Relaxed structures from a DFT study of randomly placed Si atoms on Ti sites in TiC (Fm-3m); 2.9 per 100 lattice sites, or 6% of the Ti sites

They can include metastable forms, forms that only their symmetry keeps from distorting, and reference structures, such as a clean host or a free molecule. Many lattices were held, and may come from another functional. Learned potentials proposed many of the starting structures, and made any amorphous part.

A periodic cell (104 C, 6 Si and 98 Ti atoms), relaxed in PBEsol with the lattice free:
208
Lattice="6.4238 -8.5687 6.4343 -10.7076 -6.4267 0.0012 4.2826 -6.4237 -10.7199" pbc="T T T"
Ti -6.423 -12.843 -10.714
C -4.282 -14.937 -8.57
C -2.2 -12.856 -8.571
Ti -0.021 -12.855 -8.569
Si -4.29 -12.849 -8.573
C -4.286 -10.765 -8.576
Ti -2.143 -10.713 -8.571
C -0.005 -10.708 -8.571
Ti 2.14 -10.709 -8.572
C -2.144 -8.566 -8.572
Ti 0.003 -8.559 -8.572
C 2.141 -8.561 -8.566
Ti 4.284 -8.563 -8.572
Ti 2.16 -6.427 -8.571
C 4.336 -6.419 -8.575
C -4.288 -12.855 -6.489
C -0.079 -17.211 -6.425
Si -2.138 -17.136 -6.429
C -2.141 -15.054 -6.428
Ti -4.282 -14.989 -6.436
Ti -0.01 -15.018 -6.412
C 2.133 -14.998 -6.425
Ti -2.142 -12.872 -6.431
C -0.005 -12.861 -6.427
Ti 2.14 -12.852 -6.432
C 4.295 -12.849 -6.431
Ti 6.453 -12.846 -6.431
C -6.425 -10.71 -6.44
Ti -4.286 -10.715 -6.435
C -2.145 -10.716 -6.434
Ti -0.002 -10.693 -6.432
C 2.146 -10.705 -6.428
Ti 4.306 -10.71 -6.429
C 6.489 -10.709 -6.431
C -4.283 -8.568 -6.437
Ti -2.141 -8.567 -6.433
Ti 2.139 -8.567 -6.413
C 4.287 -8.562 -6.43
C 0.001 -8.51 -6.428
Si 0.003 -6.427 -6.435
C 2.09 -6.423 -6.431
Ti 4.264 -6.423 -6.433
Ti 2.141 -4.282 -6.434
C -0.001 -19.274 -4.326
Ti 2.133 -19.277 -4.282
C -2.138 -17.133 -4.329
Ti -0.005 -17.137 -4.277
C 2.127 -17.14 -4.284
Ti 4.278 -17.135 -4.284
C 6.422 -17.13 -4.281
C -4.279 -14.996 -4.291
Ti -2.142 -14.999 -4.284
Ti 2.134 -14.996 -4.283
C 4.279 -14.992 -4.282
Ti 6.426 -14.989 -4.266
C 8.571 -14.98 -4.283
Ti -4.282 -12.854 -4.305
C -2.139 -12.861 -4.288
Ti 0.001 -12.856 -4.287
C 2.138 -12.853 -4.284
Ti 4.285 -12.85 -4.287
C 6.434 -12.847 -4.285
Ti 8.57 -12.846 -4.28
Ti -6.426 -10.713 -4.287
C -4.282 -10.713 -4.291
Ti -2.14 -10.712 -4.29
C 0.003 -10.71 -4.285
Ti 2.143 -10.709 -4.286
C 4.286 -10.706 -4.285
Ti 6.431 -10.708 -4.286
C -6.426 -8.566 -4.291
Ti -4.282 -8.566 -4.286
C -2.134 -8.567 -4.29
Ti 0.003 -8.566 -4.286
Ti 4.282 -8.568 -4.286
C -4.282 -6.425 -4.292
Ti -2.138 -6.426 -4.289
C 0.003 -6.428 -4.345
Ti 2.139 -6.428 -4.287
C 4.279 -6.429 -4.289
Ti 0 -4.285 -4.288
C 2.138 -4.288 -4.289
C -0.003 -15.001 -4.232
C 2.14 -8.567 -4.234
Ti -0.001 -19.262 -2.153
Ti -2.142 -17.131 -2.155
Ti 0.003 -6.427 -2.16
Ti 2.141 -17.152 -2.139
C 0 -17.084 -2.144
Ti -4.283 -14.992 -2.142
C -2.089 -14.996 -2.144
Si 0.001 -14.996 -2.143
C 2.085 -14.995 -2.142
Ti 4.262 -14.994 -2.141
C 6.424 -14.994 -2.082
C -4.284 -12.856 -2.143
Ti -2.142 -12.858 -2.143
C 0 -12.911 -2.144
C 4.283 -12.852 -2.14
Ti 6.423 -12.86 -2.138
C 8.567 -12.851 -2.143
Ti 2.14 -12.838 -2.144
C -6.425 -10.715 -2.14
Ti -4.283 -10.71 -2.144
C -2.138 -10.716 -2.143
Ti 0.002 -10.729 -2.142
C 2.141 -10.655 -2.144
Ti 4.282 -10.706 -2.142
C 6.426 -10.71 -2.143
C -8.567 -8.565 -2.138
Ti -6.426 -8.569 -2.141
C -4.28 -8.57 -2.143
Ti -2.12 -8.567 -2.145
C 0.059 -8.572 -2.148
Si 2.14 -8.567 -2.147
C 4.23 -8.567 -2.143
C 2.142 -6.481 -2.147
C -6.431 -6.426 -2.144
Ti -4.285 -6.425 -2.143
C -2.138 -6.427 -2.147
Ti 4.284 -6.43 -2.143
Ti -2.143 -4.279 -2.145
C 0 -4.282 -2.148
Ti 2.14 -4.304 -2.146
Ti -0.001 -2.117 -2.141
C 0.004 -14.996 -0.06
C 2.14 -8.567 -0.059
C -2.139 -17.137 -0.005
Ti 0 -17.133 0.001
C -4.283 -14.998 0.001
Ti -2.14 -14.996 -0.001
Ti 2.158 -14.994 -0.004
C 4.337 -14.994 0
Ti -4.283 -12.855 0.014
C -2.14 -12.858 0
Ti 0.001 -12.856 -0.002
C 2.141 -12.853 -0.003
Ti 4.285 -12.854 0.001
C 6.425 -12.91 0.001
Ti -6.426 -10.711 0.016
C -4.284 -10.711 0.006
Ti -2.139 -10.712 -0.001
C 0.002 -10.711 -0.004
Ti 2.14 -10.707 -0.001
C 4.281 -10.708 -0.002
Ti 6.426 -10.728 0
Ti -8.567 -8.565 0.002
C -6.43 -8.567 0.007
Ti -4.285 -8.567 -0.001
C -2.138 -8.568 0.001
Ti 0.002 -8.566 -0.003
Ti 4.282 -8.569 -0.005
Ti -6.429 -6.425 0.004
C -4.288 -6.426 0.002
Ti -2.14 -6.426 0.003
C 0.004 -6.428 -0.006
Ti 2.139 -6.427 -0.001
C 4.28 -6.428 0.002
C -6.435 -4.286 0.003
Ti -4.287 -4.285 -0.001
C -2.141 -4.282 0.002
Ti -0.001 -4.283 -0.002
C 2.14 -4.283 0.001
Ti -2.141 -2.138 0.001
C 0.002 -2.133 0.002
C -8.572 -6.423 0.057
Ti -2.143 -17.134 2.149
Ti -4.283 -14.988 2.15
Ti -0.004 -14.993 2.129
Ti -2.149 -12.854 2.147
C -0.007 -12.854 2.145
Ti 2.139 -12.853 2.148
C 4.285 -12.852 2.144
Ti -4.287 -10.714 2.143
C 2.14 -10.706 2.145
Ti 4.282 -10.707 2.147
C 6.424 -10.708 2.148
Ti -6.427 -8.572 2.147
Ti -2.149 -8.57 2.149
C 0 -8.568 2.145
Ti 2.143 -8.563 2.13
C 4.287 -8.557 2.146
C -2.148 -6.427 2.149
Ti 0.003 -6.425 2.148
C 2.151 -6.417 2.146
Ti 4.284 -6.422 2.141
C 0.005 -4.279 2.148
Ti 2.147 -4.263 2.148
C -2.147 -14.992 2.151
C -4.286 -12.851 2.197
C -6.423 -10.708 2.196
C -2.154 -10.715 2.152
Ti -0.003 -10.708 2.15
C -4.292 -8.577 2.157
Ti -2.145 -14.993 4.31
C -4.289 -14.93 4.295
Ti -0.024 -12.852 4.293
C 2.133 -12.85 4.291
Si -4.289 -12.847 4.294
C -2.208 -12.85 4.295
Ti -2.171 -10.715 4.291
C -0.011 -10.71 4.291
Ti 2.139 -10.707 4.291
C 4.281 -10.696 4.292
Ti 0.003 -8.567 4.29
C 2.146 -8.559 4.292
Ti 4.285 -8.54 4.29
C 4.359 -6.348 4.291

A periodic cell (104 C, 6 Si and 98 Ti atoms), relaxed in PBEsol with the lattice free:
208
Lattice="-10.7236 -0.0008 -6.4335 -4.2819 8.5688 8.5665 4.2822 8.5668 -8.5645" pbc="T T T"
C -6.441 8.563 -12.857
Ti -4.298 8.568 -12.864
C -6.441 6.425 -10.719
Ti -4.291 6.428 -10.732
C -8.583 8.568 -10.654
Ti -6.435 8.564 -10.708
C -4.293 8.565 -10.718
Ti -2.146 8.568 -10.712
Ti -8.584 10.701 -10.689
C -6.447 10.704 -10.703
Ti -4.292 10.71 -10.713
C -0.004 8.567 -10.649
Ti -8.58 4.302 -8.572
C -6.441 4.286 -8.579
Ti -6.435 6.431 -8.576
C -4.29 6.427 -8.58
Ti -2.146 6.428 -8.572
C -8.581 6.491 -8.574
Si -8.581 8.569 -8.578
C -6.48 8.568 -8.574
Ti -4.289 8.566 -8.572
C -2.092 8.567 -8.568
Si 0 8.565 -8.559
C 2.086 8.566 -8.555
Ti 4.264 8.57 -8.563
Ti -6.435 10.704 -8.568
C -4.296 10.706 -8.572
Ti -2.147 10.706 -8.566
Ti -8.584 12.824 -8.565
C -6.451 12.842 -8.563
C -8.585 10.635 -8.497
Ti -8.581 2.127 -6.454
C 0 8.57 -6.475
C -8.581 8.652 -6.511
C -6.439 2.139 -6.437
Ti -10.719 4.287 -6.433
C -8.581 4.29 -6.439
Ti -6.438 4.287 -6.435
C -4.291 4.283 -6.431
Ti -2.143 4.284 -6.429
C -6.439 6.438 -6.439
Ti -4.287 6.426 -6.432
C -2.142 6.43 -6.432
Ti 0 6.427 -6.425
C 2.143 6.427 -6.422
Ti -8.58 6.454 -6.438
Ti -6.432 8.572 -6.435
C -4.292 8.569 -6.433
Ti -2.143 8.569 -6.431
Ti 2.143 8.569 -6.401
C -10.676 10.712 -6.436
Si -8.586 10.715 -6.433
C -6.49 10.712 -6.432
Ti -4.302 10.707 -6.429
C -2.145 10.709 -6.424
Ti -0.002 10.708 -6.418
C 2.134 10.708 -6.406
C -8.582 12.847 -6.439
Ti -6.44 12.847 -6.428
Ti -2.147 12.849 -6.424
C -4.296 12.851 -6.426
C -10.666 14.988 -6.437
Si -8.586 14.979 -6.439
C -6.5 14.988 -6.431
C -8.583 10.711 -4.36
C -8.579 14.988 -4.358
Ti -10.725 2.141 -4.288
C -8.58 2.139 -4.298
Ti -6.436 2.142 -4.29
C -4.285 2.14 -4.283
C -10.727 4.284 -4.288
Ti -8.581 4.283 -4.292
C -6.436 4.284 -4.291
Ti -4.291 4.283 -4.287
C -2.141 4.282 -4.283
Ti 0.002 4.28 -4.281
Ti -10.727 6.428 -4.291
C -8.581 6.432 -4.298
Ti -6.437 6.429 -4.292
C -4.289 6.426 -4.286
Ti -2.145 6.427 -4.286
C 0.003 6.431 -4.284
Ti 2.14 6.409 -4.285
C -10.724 8.576 -4.298
Ti -8.583 8.573 -4.314
C -6.439 8.574 -4.299
Ti -4.292 8.567 -4.283
C -2.141 8.571 -4.287
Ti -0.001 8.582 -4.295
Ti -10.726 10.712 -4.295
Ti -6.436 10.712 -4.292
C -4.289 10.711 -4.284
Ti -2.147 10.71 -4.286
C 0.001 10.761 -4.274
C -10.718 12.847 -4.303
Ti -4.277 12.849 -4.286
Si 0.008 12.849 -4.274
C 2.085 12.85 -4.267
Ti -8.581 12.852 -4.299
C -6.437 12.85 -4.296
C -2.087 12.851 -4.281
Ti -10.72 14.99 -4.293
Ti -6.437 14.991 -4.289
C -4.29 14.993 -4.282
Ti -10.721 8.57 -2.15
C -8.583 8.571 -2.161
C -10.778 10.709 -2.155
Ti -8.594 10.707 -2.168
C -6.438 10.711 -2.152
C 0.005 12.843 -2.191
Ti -10.721 12.851 -2.154
C -8.58 12.85 -2.159
Ti -6.433 12.851 -2.151
C -6.429 2.138 -2.142
Ti -4.287 2.141 -2.141
C -2.143 2.139 -2.137
Ti 0.002 2.141 -2.142
Ti -10.743 4.281 -2.144
C -8.584 4.285 -2.149
Ti -6.432 4.282 -2.145
C -4.288 4.279 -2.137
Ti -2.146 4.281 -2.141
C 0.004 4.286 -2.143
Ti -12.866 6.439 -2.127
C -10.73 6.427 -2.144
Ti -8.577 6.424 -2.148
C -6.435 6.426 -2.146
Ti -4.288 6.425 -2.141
C -2.142 6.427 -2.14
Ti -0.001 6.433 -2.143
Ti -6.436 8.57 -2.149
C -4.286 8.569 -2.142
Ti -2.129 8.569 -2.142
C 0.044 8.573 -2.147
Ti -4.286 10.71 -2.139
C -2.136 10.713 -2.139
Ti -0.007 10.705 -2.14
C -12.863 12.795 -2.149
C -4.283 12.855 -2.141
Ti -2.142 12.852 -2.143
C -6.429 14.996 -2.148
Ti -4.284 14.996 -2.138
C -2.139 14.992 -2.138
Ti 0.002 14.989 -2.138
C -12.863 10.713 -0.064
C -4.286 2.084 0.005
Ti -2.148 2.14 0.006
C -0.001 2.138 -0.003
Ti -8.581 4.287 -0.005
C -6.431 4.279 0.004
Ti -4.288 4.266 0.019
C -2.145 4.28 0.01
Ti -10.728 6.424 -0.004
C -8.583 6.425 -0.005
Ti -6.432 6.425 0
C -4.288 6.419 0.005
Ti -2.149 6.422 0.002
C 0.003 6.437 -0.005
Ti -12.865 8.567 -0.006
C -10.728 8.568 -0.007
Ti -8.581 8.569 -0.006
C -6.434 8.568 -0.004
Ti -4.289 8.57 0
C -2.14 8.571 0.005
Ti -0.005 8.571 -0.002
Ti -10.723 10.711 -0.01
C -8.58 10.711 -0.015
Ti -6.433 10.71 -0.007
C -4.282 10.715 0.003
Ti -2.133 10.709 0.015
Ti -8.576 12.849 -0.009
Ti 0.007 12.846 -0.016
C -6.429 12.856 -0.007
Ti -4.286 12.87 0.001
C -2.136 12.856 0.001
Ti -2.126 14.999 -0.001
C -4.279 15.055 0.001
C -12.868 6.412 0.051
Ti -8.591 6.428 2.139
C -6.433 6.421 2.144
Ti -4.286 6.423 2.146
C -12.869 8.508 2.13
Ti -10.72 8.567 2.134
C -8.579 8.567 2.142
Ti -6.431 8.565 2.141
C -4.284 8.566 2.147
Ti -2.145 8.567 2.147
Ti -8.57 10.71 2.139
C -6.425 10.709 2.14
Ti -4.283 10.71 2.142
Ti -2.138 12.85 2.138
C -4.281 12.853 2.142
C -4.286 4.28 2.203
Ti -2.146 4.282 2.15
C -2.148 6.424 2.156
C -2.141 10.711 2.201
Ti -6.43 6.422 4.281
C -4.283 6.366 4.29
C -10.719 8.566 4.276
Ti -8.574 8.571 4.297
C -6.424 8.564 4.287
Ti -4.284 8.551 4.286
C -2.142 8.621 4.288
Ti -6.409 10.709 4.284
C -4.225 10.705 4.283
Si -2.142 10.71 4.287
Ti -6.426 8.568 6.427
C -4.281 8.564 6.427

A periodic cell (104 C, 6 Si and 98 Ti atoms), relaxed in PBEsol with the lattice free:
208
Lattice="-0.0001 -8.5628 8.5626 -4.2843 8.5695 8.5693 -12.8723 -2.1473 -2.1471" pbc="T T T"
C -12.877 -2.146 -0.004
Ti -10.719 -2.14 0
C -8.572 -2.129 0.006
Ti -6.437 -2.142 0.007
Ti -12.871 -0.006 -0.003
Ti -4.292 -0.005 -0.003
Ti -0.003 -0.001 0.002
C -6.438 0.005 0.057
C -12.867 -4.292 2.135
Ti -10.704 -4.284 2.142
Si -6.439 -4.287 2.146
Ti -12.869 -2.146 2.134
C -10.712 -2.142 2.14
Ti -8.569 -2.139 2.142
C -6.438 -2.147 2.14
Ti -4.302 -2.148 2.136
C -2.156 -2.148 2.139
Ti -0.002 -2.142 2.143
C -12.863 -0.004 2.136
Ti -10.701 0.005 2.137
C -8.518 0.013 2.133
Si -6.444 0.009 2.132
C -4.354 -0.003 2.137
Ti -2.16 -0.001 2.14
Ti -12.872 2.137 2.141
C -6.439 2.091 2.127
Ti -4.284 2.138 2.139
C -8.518 -4.282 2.154
C -6.435 -4.286 4.226
C -6.438 -0.004 4.213
C -12.871 -6.43 4.273
Ti -10.723 -6.425 4.284
C -8.571 -6.419 4.345
Ti -12.87 -4.287 4.273
C -10.713 -4.288 4.289
Ti -8.578 -4.289 4.309
Ti -4.289 -4.289 4.272
C -2.152 -4.345 4.279
Ti -2.148 -2.161 4.277
C -12.867 -2.145 4.276
Ti -10.716 -2.145 4.282
C -8.571 -2.149 4.288
Ti -6.439 -2.144 4.273
C -4.297 -2.148 4.271
Ti -12.865 -0.002 4.278
C -10.713 0 4.279
Ti -8.576 0 4.277
Ti -4.293 -0.003 4.275
C -2.148 -0.005 4.279
Ti -15.014 2.139 4.28
C -12.865 2.141 4.281
Ti -10.718 2.145 4.278
C -8.575 2.145 4.262
Ti -6.438 2.144 4.274
C -4.293 2.138 4.277
Ti -2.144 2.141 4.281
C -15.011 4.283 4.282
Ti -12.867 4.284 4.287
Ti -4.29 4.282 4.282
C -12.871 -8.568 6.414
Ti -10.724 -8.559 6.42
Ti -6.434 -8.559 6.437
C -8.577 -8.497 6.428
Ti -12.857 -6.427 6.416
C -10.676 -6.422 6.422
Si -8.571 -6.416 6.424
C -6.476 -6.422 6.421
Ti -4.303 -6.424 6.418
C -2.15 -6.423 6.36
C -12.866 -4.286 6.418
Ti -10.731 -4.286 6.429
Ti -6.424 -4.287 6.406
C -4.291 -4.287 6.411
Ti -2.143 -4.286 6.422
C -10.717 -2.153 6.433
Ti -8.576 -2.173 6.449
C -6.438 -2.153 6.422
Ti -12.872 -2.141 6.419
Ti -4.287 -2.142 6.414
C -2.143 -2.146 6.421
Ti -15.014 -0.001 6.42
C -12.867 -0.001 6.423
Ti -10.719 -0.006 6.426
C -8.576 -0.015 6.424
Ti -6.438 -0.002 6.407
C -4.292 -0.001 6.417
Ti -2.142 0.001 6.421
C -15.014 2.141 6.424
Ti -12.865 2.144 6.428
C -10.719 2.143 6.428
Ti -8.576 2.139 6.422
C -6.437 2.138 6.422
Ti -4.292 2.142 6.422
C -2.142 2.143 6.425
Ti -15.012 4.285 6.425
C -12.863 4.291 6.431
Ti -10.72 4.284 6.439
C -8.579 4.283 6.415
Ti -6.436 4.284 6.419
C -4.291 4.284 6.425
C -10.721 6.43 6.43
Ti -4.288 6.427 6.426
C -8.576 -4.357 6.501
Ti -2.146 -6.421 8.542
C -8.576 -6.339 8.486
C -10.715 -8.553 8.558
C -2.152 -8.563 8.556
Ti -8.577 -8.534 8.56
C -12.866 -6.427 8.558
Ti -10.73 -6.416 8.558
Ti -6.429 -6.415 8.559
C -4.295 -6.426 8.558
Ti -12.859 -4.282 8.561
C -10.684 -4.282 8.561
Si -8.573 -4.283 8.559
C -6.471 -4.285 8.555
Ti -4.301 -4.283 8.559
C -2.144 -4.281 8.559
C -8.577 -2.227 8.636
Ti -6.427 -2.151 8.563
Ti -15.015 -2.144 8.563
C -12.865 -2.14 8.565
Ti -10.729 -2.146 8.569
C -4.294 -2.141 8.561
Ti -2.144 -2.14 8.566
C -15.016 -0.001 8.567
Ti -12.869 0.005 8.569
C -10.718 -0.006 8.571
Ti -8.577 -0.029 8.569
C -6.44 -0.012 8.564
Ti -4.29 0.002 8.564
C -2.144 0.001 8.567
Ti -15.011 2.142 8.568
C -12.862 2.146 8.578
Ti -10.722 2.14 8.569
C -8.58 2.13 8.572
Ti -6.438 2.136 8.583
C -4.293 2.142 8.57
C -15.005 4.285 8.569
Ti -12.862 4.288 8.574
C -10.721 4.286 8.632
Ti -8.579 4.28 8.567
C -6.44 4.281 8.57
Ti -4.29 4.285 8.57
C -8.585 6.424 8.567
Ti -6.438 6.424 8.567
C -4.288 6.428 8.57
C -8.577 -4.208 10.619
C -10.714 -6.412 10.691
Ti -8.581 -6.387 10.671
C -2.148 -6.422 10.696
Ti -15.015 -4.284 10.7
C -12.865 -4.28 10.704
Ti -10.732 -4.274 10.699
Ti -6.424 -4.295 10.695
C -4.293 -4.283 10.701
Ti -2.141 -4.278 10.702
C -15.013 -2.14 10.703
Ti -12.855 -2.138 10.705
C -10.675 -2.136 10.704
Si -8.577 -2.149 10.698
C -6.48 -2.145 10.7
Ti -4.303 -2.139 10.704
C -2.144 -2.138 10.705
C -8.577 -0.061 10.703
Ti -15.03 -0.001 10.707
C -12.867 0.008 10.713
Ti -10.724 0.014 10.709
Ti -6.432 -0.007 10.704
C -4.294 0.005 10.709
C -15.008 2.144 10.713
Ti -12.865 2.148 10.731
Ti -8.574 2.12 10.704
Ti -4.289 2.146 10.71
C -10.718 2.199 10.714
C -8.636 4.276 10.709
Ti -6.45 4.278 10.709
C -4.295 4.284 10.714
C -6.44 2.138 10.764
C -10.718 -4.274 12.842
Ti -8.578 -4.275 12.815
C -6.44 -4.275 12.831
C -2.143 -4.276 12.845
Ti -15.011 -2.137 12.845
C -12.862 -2.131 12.849
Ti -10.724 -2.137 12.843
C -8.579 -2.14 12.778
Ti -6.435 -2.123 12.836
C -4.293 -2.134 12.845
C -15.01 0.006 12.849
Ti -12.862 0.008 12.849
Ti -8.578 0.002 12.845
Ti -4.291 0.006 12.848
C -6.438 0.059 12.843
Ti -10.701 2.144 12.85
C -8.526 2.14 12.843
Si -6.44 2.143 12.846
C -4.345 2.147 12.849
Ti -4.288 4.287 12.848
C -10.717 0.008 12.853
C -15.008 -2.132 14.989
Ti -12.864 -2.116 14.996
Ti -8.577 -2.141 14.969
C -6.437 -2.135 14.98
C -8.577 0.005 14.984
Ti -6.432 0.007 14.982
C -4.289 0.009 14.987
Ti -4.286 2.148 14.988
